Relaxed surfaces of ErZr3Ir2 (Fd-3m)

Miller indices refer to the conventional cell with roughly a = 12.7 Å. A slab's termination, or an adsorbate's site, needn't be the most stable one. Unless it was free, the lattice is the bulk crystal's, which may come from another functional.

A (111) slab (8 Er, 16 Ir and 24 Zr atoms), relaxed in r2SCAN with the first 20 atoms held:
48
Lattice="8.9559 0 0 -4.4779 7.756 0 0 0 28.5364" pbc="T T F"
Zr -0.575 2.253 11.741
Zr 5.053 2.253 11.741
Zr 2.239 7.127 11.741
Ir 2.239 1.726 13.278
Ir 0.375 4.954 13.278
Ir 4.103 4.954 13.278
Ir 6.717 1.293 13.584
Zr -2.239 4.542 13.569
Zr -3.903 7.424 13.569
Zr -0.575 7.424 13.569
Er 0 2.585 14.952
Er 4.478 2.585 14.952
Er 2.239 6.463 14.952
Zr 2.239 0.629 16.336
Ir 2.239 3.878 16.321
Zr -0.575 5.503 16.336
Zr 5.053 5.503 16.336
Ir 4.853 0.217 16.627
Ir 8.581 0.217 16.627
Ir 6.717 3.445 16.627
Er 2.239 1.425 7.697
Er 0.114 5.105 7.697
Er 4.364 5.105 7.697
Ir -2.239 6.463 8.88
Zr 5.022 0.314 9.141
Zr 8.412 0.314 9.141
Zr 6.717 3.25 9.141
Ir 0.377 2.803 9.31
Ir 4.101 2.803 9.31
Ir 2.239 6.028 9.31
Zr 2.239 0.621 10.827
Zr -0.582 5.507 10.827
Zr 5.06 5.507 10.827
Er 2.239 3.878 11.257
Zr 0.598 2.931 18.171
Zr 3.88 2.931 18.171
Zr 2.239 5.773 18.171
Er 6.717 1.293 18.412
Zr -2.239 4.458 19.193
Zr -3.975 7.466 19.193
Zr -0.503 7.466 19.193
Ir -0.485 2.305 20.393
Ir 4.963 2.305 20.393
Ir 2.239 7.023 20.393
Zr 2.239 1.951 20.775
Zr 0.57 4.842 20.775
Zr 3.908 4.842 20.775
Ir -2.239 6.463 20.848

A (110) slab (12 Er, 24 Ir and 36 Zr atoms), relaxed in r2SCAN with the first 38 atoms held:
72
Lattice="8.9559 0 0 0 12.6655 0 0 0 29.4644" pbc="T T F"
Zr 0.575 4.75 11.918
Zr 3.903 4.75 11.918
Zr 5.053 7.916 11.918
Zr 8.381 7.916 11.918
Ir 6.717 0.265 12.118
Ir 2.239 12.4 12.118
Er 6.717 3.166 12.493
Er 2.239 9.499 12.493
Ir 6.717 6.067 12.869
Ir 2.239 6.598 12.869
Zr 0.575 1.583 13.068
Zr 3.903 1.583 13.068
Zr 5.053 11.082 13.068
Zr 8.381 11.082 13.068
Zr 6.717 0.77 14.732
Ir 4.853 3.432 14.732
Ir 8.581 3.432 14.732
Zr 2.239 3.936 14.732
Er 0 6.333 14.732
Er 4.478 6.333 14.732
Zr 6.717 8.729 14.732
Ir 0.375 9.234 14.732
Ir 4.103 9.234 14.732
Zr 2.239 11.896 14.732
Zr 0.575 1.583 16.396
Zr 3.903 1.583 16.396
Zr 5.053 11.082 16.396
Zr 8.381 11.082 16.396
Ir 6.717 6.067 16.596
Ir 2.239 6.598 16.596
Er 6.717 3.166 16.971
Er 2.239 9.499 16.971
Ir 6.717 0.265 17.347
Ir 2.239 12.4 17.347
Zr 0.575 4.75 17.546
Zr 3.903 4.75 17.546
Zr 5.053 7.916 17.546
Zr 8.381 7.916 17.546
Ir 6.717 5.745 7.794
Ir 2.239 6.92 7.794
Er 6.717 2.89 8.22
Er 2.239 9.776 8.22
Zr 0.53 4.892 8.63
Zr 3.948 4.892 8.63
Zr 5.008 7.774 8.63
Zr 8.425 7.774 8.63
Er 0 0 10.218
Er 4.478 0 10.218
Ir 4.851 2.946 10.225
Ir 8.583 2.946 10.225
Ir 0.373 9.719 10.225
Ir 4.105 9.719 10.225
Zr 2.239 2.557 10.308
Zr 6.717 5.507 10.28
Zr 2.239 7.158 10.28
Zr 6.717 10.109 10.308
Zr 2.239 2.586 19.089
Ir 4.886 2.942 19.109
Ir 8.547 2.942 19.109
Ir 0.409 9.723 19.109
Ir 4.069 9.723 19.109
Zr 6.717 10.079 19.089
Er 0 0 19.242
Er 4.478 0 19.242
Zr 6.717 5.41 19.212
Zr 2.239 7.255 19.212
Zr 0.558 4.861 20.816
Zr 3.92 4.861 20.816
Zr 5.036 7.804 20.816
Zr 8.398 7.804 20.816
Ir 6.717 5.995 21.641
Ir 2.239 6.671 21.641

A (511) slab (20 Er, 40 Ir and 60 Zr atoms), relaxed in r2SCAN with the first 38 atoms held:
120
Lattice="8.9559 0 0 -4.4779 23.268 0 0 0 27.0112" pbc="T T F"
Zr 0.575 8.064 11.444
Zr 3.903 8.064 11.444
Zr 2.239 10.994 11.428
Ir 6.717 3.589 11.548
Ir -0.375 15.584 11.65
Ir 4.853 15.584 11.65
Zr 6.717 6.242 11.774
Ir 2.239 3.445 12.059
Zr 0.575 21.853 12.054
Zr 3.903 21.853 12.054
Er -2.239 17.666 12.515
Ir 6.717 8.62 12.971
Zr 0.575 13.48 12.976
Zr 3.903 13.48 12.976
Zr 2.239 5.823 13.256
Ir -0.375 19.749 13.38
Ir 4.853 19.749 13.38
Ir 2.239 8.476 13.482
Zr 6.717 1.071 13.602
Zr -0.575 4 13.586
Zr 5.053 4 13.586
Er 0 10.341 13.734
Er 4.478 10.341 13.734
Er -2.239 21.975 13.734
Zr 0.575 16.682 13.882
Zr 3.903 16.682 13.882
Zr 2.239 19.611 13.865
Ir -2.239 12.207 13.986
Ir 0.375 0.934 14.088
Ir 4.103 0.934 14.088
Zr -2.239 14.86 14.212
Zr -0.575 7.203 14.491
Zr 5.053 7.203 14.491
Ir 2.239 12.062 14.496
Er 2.239 3.016 14.952
Ir -2.239 17.238 15.409
Zr 0.575 22.098 15.414
Zr 3.903 22.098 15.414
Er 6.717 0.977 7.612
Zr -0.295 19.692 8.314
Zr 4.773 19.692 8.314
Ir 2.239 15.088 8.626
Er 6.717 4.659 8.666
Zr -2.239 12.024 8.661
Er -0.261 16.456 8.726
Er 4.739 16.456 8.726
Zr 2.239 6.82 8.829
Zr 0.745 9.671 8.763
Zr 3.733 9.671 8.763
Ir -0.382 2.44 8.939
Ir 4.86 2.44 8.939
Zr 2.239 2.545 8.915
Ir 2.239 18.404 9.032
Zr -4.018 22.962 9.1
Zr -0.46 22.962 9.1
Ir -0.39 7.02 9.298
Ir 4.868 7.02 9.298
Ir -2.239 14.482 9.299
Ir -2.239 18.333 9.42
Zr 2.239 21.068 9.447
Zr 0.495 13.457 9.734
Zr 3.982 13.457 9.734
Er 6.717 9.022 10.078
Ir 6.717 0.241 10.291
Zr 0.516 4.762 10.51
Zr 3.962 4.762 10.51
Ir -0.351 11.074 10.549
Ir 4.829 11.074 10.549
Zr -2.239 20.528 10.819
Ir -2.239 23.085 10.99
Zr 2.239 15.851 11.091
Zr 0.587 18.642 11.131
Zr 3.891 18.642 11.131
Er 0.114 1.704 11.474
Er 4.364 1.704 11.474
Er -2.239 13.072 11.515
Zr 2.239 14.528 15.784
Ir 0.521 5.221 15.928
Ir 3.956 5.221 15.928
Er 2.239 7.77 15.98
Zr -0.593 12.724 15.99
Zr 5.071 12.724 15.99
Ir 2.239 17.292 16.005
Er -0.474 19.209 16.013
Er 4.952 19.209 16.013
Zr 6.717 9.708 16.201
Zr 5.015 2.016 16.313
Zr 8.418 2.016 16.313
Zr 2.239 0.045 16.371
Zr 6.717 4.778 16.391
Zr -0.43 16.07 16.99
Zr 4.908 16.07 16.99
Ir 2.239 20.209 16.952
Ir 0.325 9.574 17.123
Ir 4.153 9.574 17.123
Er 2.239 11.621 17.342
Zr -0.454 7.096 17.769
Zr 4.932 7.096 17.769
Ir -2.239 20.974 17.787
Ir 2.239 2.136 17.909
Zr 2.239 23.09 17.929
Ir 2.239 6.126 18.138
Ir 0.457 13.743 18.118
Ir 4.021 13.743 18.118
Ir 0.747 18.112 18.229
Ir 3.731 18.112 18.229
Ir 6.717 2.511 18.251
Zr -2.239 18.387 18.527
Zr -2.239 13.982 18.588
Zr -0.744 11.207 18.744
Zr 5.221 11.207 18.744
Zr 0.264 20.651 18.715
Zr 4.213 20.651 18.715
Zr 0.504 0.46 18.839
Zr 3.974 0.46 18.839
Er 0.297 4.064 18.759
Er 4.181 4.064 18.759
Ir 6.717 5.478 18.856
Zr 2.239 8.563 18.886
Er 2.239 15.883 19.101

A (111) slab (16 Er, 32 Ir and 48 Zr atoms), relaxed in r2SCAN with the first 34 atoms held:
96
Lattice="8.9559 0 0 0 15.512 0 0 0 29.9048" pbc="T T F"
Ir 6.717 1.726 13.278
Ir 4.853 4.954 13.278
Ir 8.581 4.954 13.278
Ir 2.239 9.482 13.278
Ir 0.375 12.71 13.278
Ir 4.103 12.71 13.278
Ir 2.239 1.293 13.584
Zr 2.239 4.542 13.569
Zr 0.575 7.424 13.569
Zr 3.903 7.424 13.569
Ir 6.717 9.049 13.584
Zr 6.717 12.298 13.569
Zr 5.053 15.18 13.569
Zr 8.381 15.18 13.569
Er 0 2.585 14.952
Er 4.478 2.585 14.952
Er 6.717 6.463 14.952
Er 0 10.341 14.952
Er 4.478 10.341 14.952
Er 2.239 14.219 14.952
Zr 6.717 0.629 16.336
Ir 6.717 3.878 16.321
Zr 0.575 5.503 16.336
Zr 3.903 5.503 16.336
Zr 2.239 8.385 16.336
Ir 2.239 11.634 16.321
Zr 5.053 13.259 16.336
Zr 8.381 13.259 16.336
Ir 0.375 0.217 16.627
Ir 4.103 0.217 16.627
Ir 2.239 3.445 16.627
Ir 4.853 7.973 16.627
Ir 8.581 7.973 16.627
Ir 6.717 11.201 16.627
Er 2.239 9.231 7.73
Er 4.575 5.075 7.779
Er 8.859 5.075 7.779
Ir 2.239 6.536 8.892
Ir 6.717 14.133 9.046
Zr 0.55 0.244 9.065
Zr 3.928 0.244 9.065
Zr 6.717 11.119 9.086
Zr 5.077 8.143 9.184
Zr 8.356 8.143 9.184
Zr 2.239 3.038 9.252
Ir 6.717 6.023 9.348
Ir 4.899 2.713 9.433
Ir 8.535 2.713 9.433
Ir 0.491 10.631 9.473
Ir 3.987 10.631 9.473
Ir 2.239 13.596 9.507
Zr 6.717 0.668 10.716
Zr 0.598 5.512 10.818
Zr 3.88 5.512 10.818
Zr 2.239 8.453 10.781
Zr 4.973 13.248 10.752
Zr 8.461 13.248 10.752
Er 6.717 3.898 11.29
Er 2.239 11.633 11.493
Zr 5.087 10.027 11.744
Zr 8.347 10.027 11.744
Zr 2.239 14.937 11.704
Zr 0.556 2.243 11.787
Zr 3.922 2.243 11.787
Zr 6.717 7.108 11.791
Zr 6.717 5.798 18.127
Zr 0.549 10.676 18.132
Zr 3.929 10.676 18.132
Zr 5.084 2.919 18.172
Zr 8.35 2.919 18.172
Zr 2.239 13.559 18.164
Er 2.239 1.32 18.344
Er 6.717 9.045 18.771
Zr 0.575 7.347 19.053
Zr 3.903 7.347 19.053
Zr 6.717 12.336 19.057
Zr 4.991 15.264 19.147
Zr 8.442 15.264 19.147
Zr 2.239 4.44 19.221
Ir 2.239 14.924 20.349
Ir 0.487 2.17 20.378
Ir 3.991 2.17 20.378
Ir 6.717 6.771 20.615
Ir 4.827 10.265 20.637
Ir 8.607 10.265 20.637
Zr 2.239 9.611 20.717
Zr 0.497 12.768 20.745
Zr 3.981 12.768 20.745
Zr 6.717 1.827 20.814
Zr 5.048 4.724 20.77
Zr 8.386 4.724 20.77
Ir 6.717 14.146 20.896
Ir 2.239 6.745 20.98
Er 4.654 7.883 22.165
Er 8.78 7.883 22.165
Er 6.717 11.483 22.228

A (331) slab (16 Er, 32 Ir and 48 Zr atoms), relaxed in r2SCAN with the first 48 atoms held:
96
Lattice="8.9559 0 0 4.4779 19.5188 0 0 0 29.5081" pbc="T T F"
Er 6.717 3.596 11.998
Er 4.478 13.355 11.998
Er 8.956 13.355 11.998
Zr 3.903 5.268 12.195
Zr 9.531 5.268 12.195
Zr 6.717 11.022 12.548
Zr 9.531 18.36 12.528
Zr 12.859 18.36 12.528
Ir 4.103 10.531 12.664
Ir 9.331 10.531 12.664
Ir 6.717 0.858 13.029
Ir 2.239 0.341 13.151
Zr 2.239 7.94 13.275
Er 6.717 16.951 13.451
Zr 6.717 6.442 13.628
Ir 6.717 14.041 13.752
Ir 11.195 13.524 13.873
Ir 4.853 3.851 14.239
Ir 8.581 3.851 14.239
Zr 2.239 3.36 14.354
Zr 3.903 15.542 14.374
Zr 9.531 15.542 14.374
Zr 5.053 9.114 14.708
Zr 8.381 9.114 14.708
Er 4.478 1.027 14.904
Er 8.956 1.027 14.904
Er 11.195 10.787 14.904
Zr 5.053 12.46 15.101
Zr 8.381 12.46 15.101
Zr 3.903 6.032 15.434
Zr 9.531 6.032 15.434
Zr 11.195 18.214 15.454
Ir 4.853 17.723 15.57
Ir 8.581 17.723 15.57
Ir 2.239 8.049 15.935
Ir 6.717 7.533 16.057
Zr 6.717 15.132 16.18
Er 6.717 4.623 16.357
Zr 11.195 13.633 16.534
Ir 6.717 1.713 16.657
Ir 2.239 1.197 16.779
Ir 4.103 11.042 17.144
Ir 9.331 11.042 17.144
Zr 3.903 3.214 17.28
Zr 9.531 3.214 17.28
Zr 6.717 10.551 17.26
Zr 3.903 16.305 17.613
Zr 9.531 16.305 17.613
Er 6.717 2.804 7.838
Ir 11.195 19.431 8.046
Ir 6.717 18.542 8.257
Zr 0.558 0.996 8.7
Zr 3.92 0.996 8.7
Er 4.558 6.062 9.145
Er 8.876 6.062 9.145
Zr 9.509 17.67 9.276
Zr 12.881 17.67 9.276
Ir 4.84 3.312 9.787
Ir 8.594 3.312 9.787
Zr 2.239 3.723 9.785
Zr 6.717 0.742 10.399
Er 11.195 9.884 10.658
Zr 6.717 18.517 10.746
Ir 2.239 6.922 10.753
Ir 6.717 6.299 10.972
Ir 4.898 16.278 11.368
Ir 8.536 16.278 11.368
Zr 11.195 15.931 11.468
Zr 5.043 8.301 11.567
Zr 8.39 8.301 11.567
Zr 0.595 1.864 11.833
Zr 3.883 1.864 11.833
Er 6.717 18.031 17.567
Er 4.443 8.177 17.876
Er 8.991 8.177 17.876
Zr 5.089 0.119 17.997
Zr 8.345 0.119 17.997
Zr 2.239 5.69 18.326
Zr 5.038 13.303 18.281
Zr 8.396 13.303 18.281
Ir 4.854 5.326 18.536
Ir 8.58 5.326 18.536
Ir 6.717 15.479 18.697
Ir 11.195 14.779 18.891
Zr 6.717 2.796 19.048
Zr 2.239 0.978 19.477
Ir 4.956 18.137 19.769
Ir 8.478 18.137 19.769
Zr 11.195 17.657 20.005
Zr 3.925 3.675 20.484
Zr 9.509 3.675 20.484
Er 6.717 5.722 20.526
Zr 5.043 0.822 21.101
Zr 8.391 0.822 21.101
Ir 6.717 2.935 21.532
Ir 2.239 2.062 21.709

A (211) slab (16 Er, 32 Ir and 48 Zr atoms), relaxed in r2SCAN with the first 42 atoms held:
96
Lattice="8.9559 0 0 0 21.9373 0 0 0 26.4881" pbc="T T F"
Zr 2.239 0.444 11.323
Zr 2.239 16.897 11.323
Zr 5.053 2.273 11.619
Zr 8.381 2.273 11.619
Zr 5.053 7.757 11.619
Zr 8.381 7.757 11.619
Ir 4.853 16.606 11.735
Ir 8.581 16.606 11.735
Er 0 10.969 11.951
Er 4.478 10.969 11.951
Ir 0.375 5.331 12.168
Ir 4.103 5.331 12.168
Zr 0.575 14.18 12.283
Zr 3.903 14.18 12.283
Zr 0.575 19.665 12.283
Zr 3.903 19.665 12.283
Zr 6.717 5.04 12.58
Zr 6.717 21.493 12.58
Ir 6.717 12.644 12.811
Ir 2.239 2.288 13.244
Er 2.239 7.312 13.244
Ir 2.239 12.337 13.244
Er 6.717 18.281 13.244
Ir 6.717 1.981 13.677
Zr 6.717 9.585 13.908
Zr 6.717 15.069 13.908
Zr 0.575 0.444 14.205
Zr 3.903 0.444 14.205
Zr 0.575 16.897 14.205
Zr 3.903 16.897 14.205
Ir 0.375 9.294 14.32
Ir 4.103 9.294 14.32
Er 0 3.656 14.537
Er 4.478 3.656 14.537
Ir 4.853 19.956 14.753
Ir 8.581 19.956 14.753
Zr 5.053 6.868 14.869
Zr 8.381 6.868 14.869
Zr 5.053 12.352 14.869
Zr 8.381 12.352 14.869
Zr 2.239 14.18 15.165
Zr 2.239 19.665 15.165
Ir 6.717 4.789 7.831
Ir 2.239 16.97 8.671
Zr 6.717 2.371 8.906
Zr 6.717 7.459 8.906
Zr 0.096 9.918 9.073
Zr 4.381 9.918 9.073
Zr 0.735 14.889 9.147
Zr 3.743 14.889 9.147
Ir 0.682 1.868 9.415
Ir 3.796 1.868 9.415
Er 4.672 18.195 9.417
Er 8.761 18.195 9.417
Zr 5.053 4.98 9.745
Zr 8.381 4.98 9.745
Zr 4.98 21.529 9.809
Zr 8.454 21.529 9.809
Ir 4.841 12.642 9.867
Ir 8.593 12.642 9.867
Zr 2.239 6.983 10.013
Zr 2.239 12.3 10.09
Ir 2.239 19.806 10.227
Ir 6.717 9.584 10.373
Ir 2.239 9.428 10.617
Er 6.717 14.692 10.616
Ir 6.717 19.709 10.645
Er 2.239 3.742 10.829
Ir 2.239 5.306 15.749
Er 2.239 10.94 15.752
Ir 6.717 16.893 15.787
Er 6.717 0.066 15.878
Ir 6.717 5.052 16.183
Zr 2.239 2.313 16.414
Zr 2.239 7.719 16.424
Ir 2.239 16.571 16.412
Zr 5.037 15.02 16.648
Zr 8.397 15.02 16.648
Zr 5.052 9.66 16.766
Zr 8.381 9.66 16.766
Ir 4.777 2.18 16.874
Ir 8.657 2.18 16.874
Er 4.642 18.324 17.084
Er 8.791 18.324 17.084
Ir 0.45 12.655 17.209
Ir 4.028 12.655 17.209
Zr 0.707 21.69 17.345
Zr 3.771 21.69 17.345
Zr 0.2 4.837 17.404
Zr 4.278 4.837 17.404
Zr 6.717 7.178 17.611
Zr 6.717 12.264 17.724
Ir 2.239 19.632 17.798
Er 2.239 14.534 18.371
Er 6.717 2.538 18.607
Ir 6.717 9.743 18.687

A (221) slab (20 Er, 40 Ir and 60 Zr atoms), relaxed in r2SCAN with the first 49 atoms held:
120
Lattice="8.9559 0 0 0 26.8676 0 0 0 27.3324" pbc="T T F"
Zr 6.717 11.174 11.605
Zr 0.575 2.047 11.847
Zr 3.903 2.047 11.847
Ir 0.375 10.699 11.773
Ir 4.103 10.699 11.773
Er 6.717 3.732 11.862
Zr 0.575 5.416 11.876
Zr 3.903 5.416 11.876
Er 6.717 17.165 11.862
Ir 0.375 23.632 11.95
Ir 4.103 23.632 11.95
Zr 6.717 23.156 12.118
Ir 6.717 14.305 12.475
Zr 2.239 8.189 12.661
Ir 2.239 13.805 12.652
Zr 0.575 15.864 12.932
Zr 3.903 15.864 12.932
Er 0 20.897 12.917
Er 4.478 20.897 12.917
Zr 5.053 25.93 12.903
Zr 8.381 25.93 12.903
Ir 6.717 1.122 13.183
Zr 6.717 6.737 13.174
Ir 2.239 0.621 13.36
Zr 2.239 18.638 13.716
Ir 4.853 18.162 13.884
Ir 8.581 18.162 13.884
Zr 5.053 9.51 13.958
Zr 8.381 9.51 13.958
Er 2.239 11.195 13.973
Zr 5.053 12.879 13.987
Zr 8.381 12.879 13.987
Er 2.239 24.629 13.973
Ir 4.853 4.228 14.061
Ir 8.581 4.228 14.061
Zr 2.239 3.752 14.229
Ir 2.239 21.768 14.586
Zr 6.717 15.652 14.772
Ir 6.717 21.268 14.763
Er 0 1.493 15.028
Er 4.478 1.493 15.028
Zr 0.575 6.525 15.014
Zr 3.903 6.525 15.014
Zr 5.053 23.328 15.043
Zr 8.381 23.328 15.043
Ir 2.239 8.585 15.294
Zr 2.239 14.201 15.285
Ir 6.717 8.084 15.471
Zr 6.717 26.101 15.827
Er 6.738 2.603 7.86
Ir 6.991 26.697 8.266
Ir 2.604 25.684 8.615
Er 8.693 5.918 8.744
Zr 0.516 0.865 8.804
Zr 3.969 0.959 8.919
Zr 6.735 18.008 8.999
Ir 8.684 3.296 9.646
Zr 2.292 3.858 9.585
Zr 5.012 24.913 9.749
Ir 4.866 3.355 9.812
Er 2.183 23.154 9.846
Zr 8.315 24.906 9.848
Er 2.195 9.934 9.868
Zr 4.871 21.531 9.909
Zr 8.42 21.513 9.876
Zr 2.242 15.959 10.056
Ir 4.855 16.226 10.116
Ir 8.587 16.242 10.125
Ir 1.921 7.005 10.309
Zr 6.73 0.743 10.575
Ir 6.626 6.258 10.622
Er 0.066 13.432 10.773
Er 4.403 13.425 10.776
Zr 0.629 18.53 10.819
Zr 3.881 18.51 10.833
Ir 6.672 19.944 10.817
Zr 5.033 8.346 10.911
Zr 8.426 8.324 10.947
Ir 2.276 20.599 10.972
Zr 2.236 26.153 11.097
Er 6.721 5.029 15.864
Er 6.747 18.661 15.908
Ir 0.384 11.711 16.08
Ir 4.029 11.787 16.106
Zr 0.559 16.993 16.095
Zr 3.912 20.288 16.08
Zr 0.62 20.362 16.067
Zr 6.691 11.376 16.176
Zr 3.922 16.926 16.186
Ir 0.405 25.674 16.26
Ir 4.112 25.671 16.301
Zr 2.255 23.03 16.905
Zr 8.446 14.086 17.046
Ir 2.241 1.695 17.07
Ir 6.713 2.377 17.128
Zr 0.641 3.854 17.099
Zr 3.855 3.861 17.098
Er 0.034 9.002 17.147
Er 4.407 9.023 17.133
Zr 5.017 14.041 17.13
Ir 6.52 16.228 17.326
Zr 6.737 21.427 17.431
Ir 4.903 6.204 17.625
Ir 8.529 6.192 17.63
Ir 1.836 15.488 17.647
Zr 2.236 6.436 17.84
Zr 4.866 0.811 18.037
Zr 8.57 0.809 18.025
Ir 4.904 18.761 17.976
Ir 8.505 19.153 18.109
Zr 8.291 24.224 18.131
Zr 5.076 24.182 18.247
Zr 2.233 18.654 18.295
Er 2.232 25.966 18.413
Zr 6.718 4.441 18.802
Zr 4.005 21.242 19.125
Er 8.474 16.654 19.197
Zr 0.563 21.41 19.182
Ir 2.619 23.339 19.419
Ir 6.826 22.601 19.602

A (511) slab (20 Er, 40 Ir and 60 Zr atoms), relaxed in r2SCAN with the first 48 atoms held:
120
Lattice="8.9559 0 0 -4.4779 23.268 0 0 0 28.3614" pbc="T T F"
Er 2.239 3.016 12.059
Ir -2.239 17.238 12.515
Zr 0.575 22.098 12.52
Zr 3.903 22.098 12.52
Zr 2.239 14.441 12.8
Ir 0.375 5.098 12.924
Ir 4.103 5.098 12.924
Ir 2.239 17.094 13.026
Zr 6.717 9.689 13.146
Zr -0.575 12.618 13.129
Zr 5.053 12.618 13.129
Er 2.239 7.325 13.278
Er 0 18.959 13.278
Er 4.478 18.959 13.278
Zr 5.053 2.032 13.426
Zr 8.381 2.032 13.426
Zr 6.717 4.961 13.409
Ir -2.239 20.825 13.529
Ir 0.375 9.552 13.632
Ir 4.103 9.552 13.632
Zr 2.239 0.21 13.755
Zr -0.575 15.82 14.035
Zr 5.053 15.82 14.035
Ir 2.239 20.68 14.04
Er 2.239 11.634 14.496
Ir 2.239 2.588 14.952
Zr -0.575 7.448 14.957
Zr 5.053 7.448 14.957
Zr 2.239 23.058 15.237
Ir 0.375 13.716 15.361
Ir 4.103 13.716 15.361
Ir 6.717 2.443 15.463
Zr -2.239 18.307 15.584
Zr -3.903 21.236 15.567
Zr -0.575 21.236 15.567
Er 0 4.309 15.715
Er 4.478 4.309 15.715
Er 2.239 15.943 15.715
Zr -2.239 13.579 15.846
Zr -0.575 10.65 15.863
Zr 5.053 10.65 15.863
Ir 2.239 6.174 15.967
Ir 0.375 18.17 16.069
Ir 4.103 18.17 16.069
Zr 2.239 8.827 16.193
Zr 0.575 1.17 16.473
Zr 3.903 1.17 16.473
Ir 6.717 6.03 16.478
Zr 0.455 4.97 7.9
Zr 4.023 4.97 7.9
Ir 6.717 0.379 8.142
Er 0.235 1.741 8.219
Er 4.243 1.741 8.219
Zr 2.239 15.421 8.218
Zr 0.75 18.198 8.231
Zr 3.728 18.198 8.231
Zr -2.239 20.66 8.154
Er -2.239 13.591 8.35
Ir 6.717 3.465 8.671
Zr 0.417 7.842 8.7
Zr 4.061 7.842 8.7
Ir -0.317 15.645 8.78
Ir 4.795 15.645 8.78
Ir -2.239 23.092 8.913
Zr 6.717 6.118 9.049
Ir 2.239 3.542 9.138
Zr 0.482 22.052 9.266
Zr 3.996 22.052 9.266
Er -2.239 17.56 9.577
Ir 6.717 8.554 9.964
Ir -0.351 19.641 9.976
Ir 4.829 19.641 9.976
Zr 0.585 13.593 10.222
Zr 3.893 13.593 10.222
Zr 2.239 5.814 10.427
Ir 2.239 8.382 10.489
Zr 6.717 1.163 10.617
Zr -0.561 3.943 10.708
Zr 5.038 3.943 10.708
Er 0.041 10.34 10.809
Er 4.437 10.34 10.809
Zr 2.239 19.59 10.848
Ir -2.239 12.274 10.931
Zr 0.594 16.667 11.037
Zr 3.884 16.667 11.037
Ir 0.505 0.815 11.068
Ir 3.973 0.815 11.068
Er -2.239 21.506 11.051
Zr -2.239 14.834 11.353
Zr -0.592 7.207 11.64
Zr 5.07 7.207 11.64
Ir 2.239 12.086 11.658
Er 2.239 20.211 16.828
Ir 2.239 11.154 17.38
Zr -0.512 16.077 17.442
Zr 4.99 16.077 17.442
Ir 0.372 22.17 17.731
Ir 4.106 22.17 17.731
Zr 6.717 8.371 17.787
Ir 6.717 11.17 17.847
Zr 0.576 6.46 17.983
Zr 3.902 6.46 17.983
Zr 2.239 3.532 18.129
Er 0.292 13.018 18.149
Er 4.186 13.018 18.149
Zr -0.619 19.402 18.114
Zr 5.097 19.402 18.114
Ir -0.272 3.248 18.151
Ir 4.75 3.248 18.151
Zr -2.239 22.32 18.197
Er 6.717 1.234 18.336
Ir -2.239 14.253 18.344
Ir 2.239 15.231 18.277
Zr 2.239 17.589 18.635
Zr 0.547 9.664 18.809
Zr 3.931 9.664 18.809
Er 6.717 5.091 19.174
Ir -0.75 7.633 19.852
Ir 5.228 7.633 19.852
Zr 2.239 7.49 20.289

A (311) slab (12 Er, 24 Ir and 36 Zr atoms), relaxed in r2SCAN with the first 26 atoms held:
72
Lattice="8.9559 0 0 -4.4779 14.8516 0 0 0 26.478" pbc="T T F"
Zr 2.239 11.823 11.2
Er -2.239 14.177 11.459
Zr 6.717 1.678 11.717
Ir 0.375 1.463 12.173
Ir 4.103 1.463 12.173
Zr -0.575 4.571 12.181
Zr 5.053 4.571 12.181
Zr 2.239 6.422 12.155
Ir -2.239 9.229 12.333
Ir 2.239 9.002 12.814
Zr 0.575 14.022 13.136
Zr 3.903 14.022 13.136
Er 2.239 3.375 13.368
Er 0 10.801 13.368
Er 4.478 10.801 13.368
Zr -0.575 7.581 13.6
Zr 5.053 7.581 13.6
Ir -2.239 12.6 13.923
Ir 2.239 12.374 14.403
Zr 2.239 0.328 14.581
Zr -0.575 2.18 14.555
Zr 5.053 2.18 14.555
Ir 0.375 5.287 14.563
Ir 4.103 5.287 14.563
Zr 6.717 5.072 15.019
Er 2.239 7.426 15.278
Er 6.717 6.306 7.634
Zr 2.239 8.225 7.942
Ir -0.323 8.259 8.427
Ir 4.801 8.259 8.427
Zr 0.705 10.976 8.404
Zr 3.773 10.976 8.404
Zr -2.239 12.974 8.562
Ir 2.239 0.492 9.072
Ir 6.717 1.4 9.127
Er 0.269 2.666 9.513
Er 4.209 2.666 9.513
Zr 0.521 5.96 9.467
Zr 3.957 5.96 9.467
Er -2.239 9.977 9.564
Zr 0.527 14.394 9.813
Zr 3.951 14.394 9.813
Ir 6.717 4.566 9.896
Ir -0.39 11.991 10.45
Ir 4.867 11.991 10.45
Ir 2.239 4.314 10.652
Zr 6.717 7.016 10.815
Zr 0.59 8.896 10.805
Zr 3.888 8.896 10.805
Zr -2.239 9.795 15.56
Zr -0.595 12.724 15.936
Zr 5.073 12.724 15.936
Zr 2.239 14.556 15.974
Ir 2.239 2.362 16.184
Ir 0.373 9.588 16.258
Ir 4.105 9.588 16.258
Ir 6.717 2.241 16.673
Zr -0.538 7.214 16.942
Zr 5.016 7.214 16.942
Er 2.239 11.539 17.083
Er 0.308 4.12 17.19
Er 4.17 4.12 17.19
Zr 0.392 0.827 17.288
Zr 4.086 0.827 17.288
Ir 6.717 5.318 17.605
Ir 2.239 6.282 17.676
Zr 2.239 8.643 18.202
Zr -0.681 10.634 18.329
Zr 5.159 10.634 18.329
Ir 0.348 13.216 18.287
Ir 4.13 13.216 18.287
Zr -2.239 13.354 18.671
